Relaxed structures: F-43m TiNiSn(100) on C2/m Ga2O3(100)

2 cells of TiNiSn(100) on 2 of Ga2O3(100), with [001] along [001]; the film is strained by +3.2% and −1.5% in the plane and −0.4% along its normal. The learned potential PET-MAD placed the film on the substrate, for up to three pairs of terminations. DFT then relaxed up to 6 Å on each side of the interface, with the rest of the substrate held and the rest of the film rigid, and the same atoms of each slab alone.

The strained slab of F-43m TiNiSn(100) alone (16 Ni, 16 Sn and 16 Ti atoms), relaxed in r2SCAN+rVV10:
48
Lattice="0 5.807 0 -6.0793 0 0 0 0 36" pbc="T T F"
Ni -4.58 4.377 6.532
Sn -0.133 0.149 7.625
Sn -2.941 2.803 7.625
Ti -6.007 3.01 7.834
Ti -3.146 5.749 7.834
Ni -4.575 1.475 9.231
Ni -1.537 4.379 9.21
Ti -0.006 0.014 10.642
Ti -3.067 2.934 10.643
Sn -3.048 0.026 10.692
Sn -0.025 2.923 10.691
Ni -1.536 1.474 12.127
Ni -4.576 4.378 12.127
Ti -3.056 0.022 13.595
Sn -0.016 0.022 13.595
Sn -3.056 2.926 13.595
Ti -0.016 2.926 13.595
Ni -4.576 1.474 15.063
Ni -1.536 4.378 15.063
Sn -3.056 0.022 16.531
Ti -0.016 0.022 16.531
Ti -3.056 2.926 16.531
Sn -0.016 2.926 16.531
Ni -1.536 1.474 17.999
Ni -4.576 4.378 17.999
Ti -3.056 0.022 19.467
Sn -0.016 0.022 19.467
Sn -3.056 2.926 19.467
Ti -0.016 2.926 19.467
Ni -4.576 1.474 20.935
Ni -1.536 4.378 20.935
Sn -3.056 0.022 22.403
Ti -0.016 0.022 22.403
Ti -3.056 2.926 22.403
Sn -0.016 2.926 22.403
Ni -1.536 1.474 23.871
Ni -4.576 4.378 23.871
Sn -0.017 0.024 25.305
Sn -3.058 2.923 25.305
Ti -3.058 0.022 25.362
Ti -0.016 2.925 25.362
Ni -4.577 1.474 26.809
Ni -1.537 4.377 26.796
Ti -0.108 0.111 28.139
Ti -2.968 2.838 28.139
Sn -5.982 3.048 28.391
Sn -3.184 5.702 28.391
Ni -1.542 1.47 29.457
